Relaxed surfaces of Na2TiTe3 (C2/m)

Miller indices refer to the conventional cell with roughly a = 7.3 Å, b = 12.8 Å, c = 7.9 Å, beta = 108.4°. A slab's termination, or an adsorbate's site, needn't be the most stable one. Unless it was free, the lattice is the bulk crystal's, which may come from another functional.

A (10-1) slab (12 Na, 18 Te and 6 Ti atoms), relaxed in r2SCAN with the first 12 atoms held:
36
Lattice="8.8158 0 0 0 12.7241 0 0 0 21.4344" pbc="T T F"
Te 4.324 3.996 10.469
Te 4.324 8.728 10.469
Te 8.237 0 10.659
Na 2.014 1.909 10.717
Ti 6.422 2.189 10.717
Na 2.014 6.362 10.717
Na 6.422 6.362 10.717
Ti 6.422 10.535 10.717
Na 2.014 10.816 10.717
Te 4.606 0 10.776
Te 8.52 3.996 10.965
Te 8.52 8.728 10.965
Te 2.474 2.44 7.188
Te 2.474 10.284 7.188
Te 6.112 6.362 7.291
Na 0.05 4.457 7.543
Te 2.608 6.362 7.545
Na 0.05 8.267 7.543
Na 0.204 0 7.562
Na 4.457 0 7.588
Te 6.538 2.435 7.903
Ti 4.342 4.181 7.862
Ti 4.342 8.543 7.862
Te 6.538 10.289 7.903
Te 6.306 2.435 13.531
Te 6.306 10.289 13.531
Ti 8.501 4.181 13.572
Ti 8.501 8.543 13.572
Na 8.387 0 13.846
Na 3.824 0 13.872
Na 3.978 4.457 13.892
Te 1.42 6.362 13.889
Na 3.978 8.267 13.892
Te 6.732 6.362 14.144
Te 1.554 2.44 14.246
Te 1.554 10.284 14.246

A (10-1) slab with CO2H added as an adsorbate (1 C, 1 H, 12 Na, 2 O, 18 Te and 6 Ti atoms, net moment 1 μB), relaxed in r2SCAN with the first 22 atoms held:
40
Lattice="8.8158 0 0 0 12.7241 0 0 0 21.4344" pbc="T T F"
Te 2.474 2.44 5.938
Te 2.474 10.284 5.938
Te 6.112 6.362 6.041
Na 0.204 0 6.312
Na 4.457 0 6.338
Na 0.05 4.457 6.293
Te 2.608 6.362 6.295
Na 0.05 8.267 6.293
Ti 4.342 4.181 6.612
Ti 4.342 8.543 6.612
Te 6.538 2.435 6.653
Te 6.538 10.289 6.653
Te 4.324 3.996 9.219
Te 4.324 8.728 9.219
Te 8.237 0 9.409
Te 4.606 0 9.526
Na 2.014 1.909 9.467
Ti 6.422 2.189 9.467
Na 2.014 6.362 9.467
Na 6.422 6.362 9.467
Ti 6.422 10.535 9.467
Na 2.014 10.816 9.467
Te 8.573 8.642 9.444
Te 8.603 4.059 9.529
Ti 8.213 4.38 12.108
Ti 8.604 8.497 12.062
Te 6.399 10.189 12.25
Te 6.325 2.419 12.269
Na 4.233 4.627 12.345
Na 3.945 8.289 12.445
Na 8.365 12.519 12.485
Te 1.462 6.255 12.589
Te 6.667 6.504 12.751
Te 1.611 10.241 12.816
Na 4.121 12.566 12.76
Te 0.511 2.423 13.741
O 3.388 1.604 14.033
C 2.65 2.559 14.088
O 3.181 3.784 14.34
H 2.456 4.44 14.372

A (10-1) slab with CO2H added as an adsorbate (1 C, 1 H, 12 Na, 2 O, 18 Te and 6 Ti atoms, net moment 1 μB), relaxed in r2SCAN with the first 22 atoms held:
40
Lattice="8.8158 0 0 0 12.7241 0 0 0 21.4344" pbc="T T F"
Te 2.474 2.44 5.938
Te 2.474 10.284 5.938
Te 6.112 6.362 6.041
Na 0.204 0 6.312
Na 4.457 0 6.338
Na 0.05 4.457 6.293
Te 2.608 6.362 6.295
Na 0.05 8.267 6.293
Ti 4.342 4.181 6.612
Ti 4.342 8.543 6.612
Te 6.538 2.435 6.653
Te 6.538 10.289 6.653
Te 4.324 3.996 9.219
Te 4.324 8.728 9.219
Te 8.237 0 9.409
Te 4.606 0 9.526
Na 2.014 1.909 9.467
Ti 6.422 2.189 9.467
Na 2.014 6.362 9.467
Na 6.422 6.362 9.467
Ti 6.422 10.535 9.467
Na 2.014 10.816 9.467
Te 8.542 8.629 9.549
Te 8.542 4.121 9.653
Ti 8.622 8.649 12.186
Te 6.348 2.506 12.317
Ti 8.731 3.9 12.31
Te 6.332 10.268 12.283
Na 3.886 4.404 12.356
Na 3.775 8.407 12.401
Na 8.308 0.013 12.51
Te 1.349 6.364 12.525
Na 4.034 12.651 12.547
Te 1.763 2.191 12.817
Te 1.565 10.425 12.895
Te 6.588 7.288 13.655
O 8.013 4.585 14.104
C 7.254 5.442 14.571
O 6.782 5.264 15.801
H 7.12 4.412 16.129

A (10-1) slab with CO2H added as an adsorbate (1 C, 1 H, 12 Na, 2 O, 18 Te and 6 Ti atoms), relaxed in r2SCAN with the first 22 atoms held:
40
Lattice="8.8158 0 0 0 12.7241 0 0 0 21.4344" pbc="T T F"
Te 2.474 2.44 5.938
Te 2.474 10.284 5.938
Te 6.112 6.362 6.041
Na 0.204 0 6.312
Na 4.457 0 6.338
Na 0.05 4.457 6.293
Te 2.608 6.362 6.295
Na 0.05 8.267 6.293
Ti 4.342 4.181 6.612
Ti 4.342 8.543 6.612
Te 6.538 2.435 6.653
Te 6.538 10.289 6.653
Te 4.324 3.996 9.219
Te 4.324 8.728 9.219
Te 8.237 0 9.409
Te 4.606 0 9.526
Na 2.014 1.909 9.467
Ti 6.422 2.189 9.467
Na 2.014 6.362 9.467
Na 6.422 6.362 9.467
Ti 6.422 10.535 9.467
Na 2.014 10.816 9.467
Te 8.559 4.041 9.389
Te 8.466 8.7 9.756
Ti 8.608 4.151 12.021
Te 6.425 2.458 12.239
Te 6.224 10.442 12.218
Na 4.042 4.42 12.497
Te 1.459 6.306 12.481
Na 4.031 8.269 12.492
Na 3.894 0.047 12.604
Na 8.451 0.003 12.588
Te 6.842 6.253 12.662
Ti 8.416 8.765 12.659
Te 1.724 10.395 12.708
Te 1.654 2.426 12.775
C 8.62 8.196 14.583
O 7.829 9.142 14.68
H 0.799 6.811 15.269
O 0.219 7.51 15.619

A (10-1) slab with CO2H added as an adsorbate (1 C, 1 H, 12 Na, 2 O, 18 Te and 6 Ti atoms), relaxed in r2SCAN with the first 22 atoms held:
40
Lattice="8.8158 0 0 0 12.7241 0 0 0 21.4344" pbc="T T F"
Te 2.474 2.44 5.938
Te 2.474 10.284 5.938
Te 6.112 6.362 6.041
Na 0.204 0 6.312
Na 4.457 0 6.338
Na 0.05 4.457 6.293
Te 2.608 6.362 6.295
Na 0.05 8.267 6.293
Ti 4.342 4.181 6.612
Ti 4.342 8.543 6.612
Te 6.538 2.435 6.653
Te 6.538 10.289 6.653
Te 4.324 3.996 9.219
Te 4.324 8.728 9.219
Te 8.237 0 9.409
Te 4.606 0 9.526
Na 2.014 1.909 9.467
Ti 6.422 2.189 9.467
Na 2.014 6.362 9.467
Na 6.422 6.362 9.467
Ti 6.422 10.535 9.467
Na 2.014 10.816 9.467
Te 8.572 4.036 9.405
Te 8.463 8.698 9.793
Ti 8.577 4.041 12.031
Te 6.308 10.428 12.23
Te 6.387 2.431 12.257
Na 3.985 4.436 12.429
Na 8.507 0.006 12.544
Na 3.937 0.065 12.57
Te 6.943 6.175 12.64
Te 1.269 6.355 12.649
Ti 8.515 8.809 12.629
Te 1.693 2.41 12.786
Te 1.807 10.373 12.775
Na 4.276 8.49 13.615
O 8.005 8.708 14.48
O 5.883 8.526 15.19
C 7.088 8.603 15.385
H 7.49 8.592 16.41

A (10-1) slab with CO2H added as an adsorbate (1 C, 1 H, 12 Na, 2 O, 18 Te and 6 Ti atoms), relaxed in r2SCAN with the first 22 atoms held:
40
Lattice="8.8158 0 0 0 12.7241 0 0 0 21.4344" pbc="T T F"
Te 2.474 2.44 5.938
Te 2.474 10.284 5.938
Te 6.112 6.362 6.041
Na 0.204 0 6.312
Na 4.457 0 6.338
Na 0.05 4.457 6.293
Te 2.608 6.362 6.295
Na 0.05 8.267 6.293
Ti 4.342 4.181 6.612
Ti 4.342 8.543 6.612
Te 6.538 2.435 6.653
Te 6.538 10.289 6.653
Te 4.324 3.996 9.219
Te 4.324 8.728 9.219
Te 8.237 0 9.409
Te 4.606 0 9.526
Na 2.014 1.909 9.467
Ti 6.422 2.189 9.467
Na 2.014 6.362 9.467
Na 6.422 6.362 9.467
Ti 6.422 10.535 9.467
Na 2.014 10.816 9.467
Te 8.566 8.674 9.421
Te 8.479 4.026 9.729
Ti 8.581 8.657 12.049
Te 6.322 2.393 12.194
Te 6.417 10.312 12.257
Te 1.91 2.37 12.548
Na 4.118 4.534 12.463
Na 4 8.376 12.496
Ti 8.627 3.968 12.573
Te 1.366 6.389 12.633
Na 3.989 12.666 12.586
Te 6.94 6.495 12.709
Te 1.652 10.347 12.775
Na 8.475 0.15 13.146
O 8.287 3.619 14.426
O 8.207 1.462 15.037
C 8.211 2.655 15.293
H 8.153 3.013 16.332

A (10-1) slab with CO2H added as an adsorbate (1 C, 1 H, 12 Na, 2 O, 18 Te and 6 Ti atoms, net moment 1 μB), relaxed in r2SCAN with the first 22 atoms held:
40
Lattice="8.8158 0 0 0 12.7241 0 0 0 21.4344" pbc="T T F"
Te 2.474 2.44 5.938
Te 2.474 10.284 5.938
Te 6.112 6.362 6.041
Na 0.204 0 6.312
Na 4.457 0 6.338
Na 0.05 4.457 6.293
Te 2.608 6.362 6.295
Na 0.05 8.267 6.293
Ti 4.342 4.181 6.612
Ti 4.342 8.543 6.612
Te 6.538 2.435 6.653
Te 6.538 10.289 6.653
Te 4.324 3.996 9.219
Te 4.324 8.728 9.219
Te 8.237 0 9.409
Te 4.606 0 9.526
Na 2.014 1.909 9.467
Ti 6.422 2.189 9.467
Na 2.014 6.362 9.467
Na 6.422 6.362 9.467
Ti 6.422 10.535 9.467
Na 2.014 10.816 9.467
Te 8.598 4.077 9.372
Te 8.597 8.66 9.352
Ti 8.701 4.211 11.994
Ti 8.639 8.498 11.976
Te 6.234 9.79 12.119
Te 6.403 2.764 12.198
Na 3.972 4.632 12.433
Te 1.459 6.396 12.621
Te 1.633 2.431 12.716
Te 6.694 6.588 12.665
Te 1.331 10.478 12.743
Na 8.038 0.129 12.939
Na 4.092 12.711 12.984
Na 3.751 9.256 14.088
O 6.167 12.547 14.199
O 4.518 11.204 14.853
C 5.647 11.738 15.005
H 6.221 11.478 15.915

A (10-1) slab (12 Na, 18 Te and 6 Ti atoms), relaxed in r2SCAN with the first 22 atoms held:
36
Lattice="8.8158 0 0 0 12.7241 0 0 0 21.4344" pbc="T T F"
Te 2.474 2.44 5.938
Te 2.474 10.284 5.938
Te 6.112 6.362 6.041
Na 0.204 0 6.312
Na 4.457 0 6.338
Na 0.05 4.457 6.293
Te 2.608 6.362 6.295
Na 0.05 8.267 6.293
Ti 4.342 4.181 6.612
Ti 4.342 8.543 6.612
Te 6.538 2.435 6.653
Te 6.538 10.289 6.653
Te 4.324 3.996 9.219
Te 4.324 8.728 9.219
Te 8.237 0 9.409
Te 4.606 0 9.526
Na 2.014 1.909 9.467
Ti 6.422 2.189 9.467
Na 2.014 6.362 9.467
Na 6.422 6.362 9.467
Ti 6.422 10.535 9.467
Na 2.014 10.816 9.467
Te 8.557 4.067 9.403
Te 8.558 8.658 9.402
Ti 8.585 4.211 12.03
Ti 8.586 8.514 12.029
Te 6.421 2.473 12.233
Te 6.418 10.25 12.233
Na 4.049 4.463 12.496
Na 4.05 8.253 12.52
Na 8.472 12.721 12.545
Te 1.479 6.36 12.553
Na 3.827 12.721 12.558
Te 6.814 6.361 12.684
Te 1.632 2.457 12.752
Te 1.634 10.264 12.757
